Relaxed structures from a DFT study of these cases:
- perovskite BaTiO3 with 4 Zr for Ti in 8 formula units; one quasi-random cell, stress-free
- perovskite BaZrO3; stress-free

They can include metastable forms, forms that only their symmetry keeps from distorting, and reference structures, such as a clean host or a free molecule. Many lattices were held, and may come from another functional. Learned potentials proposed many of the starting structures, and made any amorphous part.

A crystal, started in the perovskite structure (Ba2TiZrO6), relaxed in PBEsol with the lattice free:
{"group": "Cc", "cell": {"a": 11.585, "b": 11.577, "c": 8.179, "beta": 90.11}, "sites": [["Ba", "4a", 0.001, 0.0001, 0.5018], ["Ba", "4a", 0.2457, 0.2449, 0.5021], ["Ba", "4a", 0.2461, 0.2461, 0.9998], ["Ba", "4a", 0.4923, 0.0004, 0.0002], ["O", "4a", 0.0009, 0.2488, 0.5055], ["O", "4a", 0.0009, 0.2491, 0.9896], ["O", "4a", 0.1214, 0.3685, 0.7482], ["O", "4a", 0.1252, 0.374, 0.2478], ["O", "4a", 0.1314, 0.1181, 0.7467], ["O", "4a", 0.1316, 0.1224, 0.245], ["O", "4a", 0.2512, 0.4997, 0.999], ["O", "4a", 0.2515, 0, 0.989], ["O", "4a", 0.3725, 0.1183, 0.7449], ["O", "4a", 0.3761, 0.3749, 0.7475], ["O", "4a", 0.3782, 0.1291, 0.2465], ["O", "4a", 0.3815, 0.3716, 0.2483], ["Ti", "4a", 0.2416, 0.0059, 0.7622], ["Ti", "4a", 0.4886, 0.2429, 0.25], ["Zr", "4a", 0.2477, 0.4985, 0.7495], ["Zr", "4a", 0.4986, 0.2492, 0.7494]]}

A crystal, started in the perovskite structure (Ba2TiZrO6), relaxed in r2SCAN+rVV10 with the lattice free:
{"group": "Cc", "cell": {"a": 11.62, "b": 11.615, "c": 8.206, "beta": 90.1}, "sites": [["Ba", "4a", 0.0016, 0.0001, 0.5013], ["Ba", "4a", 0.2464, 0.2451, 0.5017], ["Ba", "4a", 0.2467, 0.2462, 0.9994], ["Ba", "4a", 0.493, 0.0003, 0.9998], ["O", "4a", 0.0005, 0.249, 0.9896], ["O", "4a", 0.0006, 0.2487, 0.5057], ["O", "4a", 0.1209, 0.3684, 0.7485], ["O", "4a", 0.1246, 0.3744, 0.2481], ["O", "4a", 0.1315, 0.1222, 0.2454], ["O", "4a", 0.1316, 0.1176, 0.7469], ["O", "4a", 0.2501, 0.4999, 0.999], ["O", "4a", 0.2513, 0, 0.9884], ["O", "4a", 0.3721, 0.1184, 0.7451], ["O", "4a", 0.3756, 0.3745, 0.7481], ["O", "4a", 0.3784, 0.1296, 0.2467], ["O", "4a", 0.3811, 0.3715, 0.2485], ["Ti", "4a", 0.2418, 0.0062, 0.7622], ["Ti", "4a", 0.489, 0.2425, 0.2497], ["Zr", "4a", 0.2482, 0.4989, 0.7495], ["Zr", "4a", 0.4989, 0.2494, 0.7492]]}

A crystal, started in the perovskite structure (Ba2TiZrO6), relaxed in LDA with the lattice free:
{"group": "Cc", "cell": {"a": 11.484, "b": 11.479, "c": 8.11, "beta": 90.08}, "sites": [["Ba", "4a", 0.0015, 0.0001, 0.5013], ["Ba", "4a", 0.2462, 0.2448, 0.5017], ["Ba", "4a", 0.2465, 0.2459, 0.9996], ["Ba", "4a", 0.4924, 0.0003, 0], ["O", "4a", 0.0008, 0.2486, 0.506], ["O", "4a", 0.001, 0.2491, 0.9896], ["O", "4a", 0.121, 0.3681, 0.7482], ["O", "4a", 0.125, 0.3741, 0.2482], ["O", "4a", 0.1307, 0.1186, 0.7468], ["O", "4a", 0.1316, 0.1223, 0.2451], ["O", "4a", 0.2508, 0.4995, 0.9991], ["O", "4a", 0.2512, 0.0001, 0.4902], ["O", "4a", 0.3721, 0.1181, 0.745], ["O", "4a", 0.3759, 0.3748, 0.7474], ["O", "4a", 0.3775, 0.1285, 0.2467], ["O", "4a", 0.3814, 0.3718, 0.2486], ["Ti", "4a", 0.2422, 0.0056, 0.7609], ["Ti", "4a", 0.4896, 0.2432, 0.2496], ["Zr", "4a", 0.248, 0.4988, 0.7495], ["Zr", "4a", 0.4987, 0.2494, 0.7492]]}
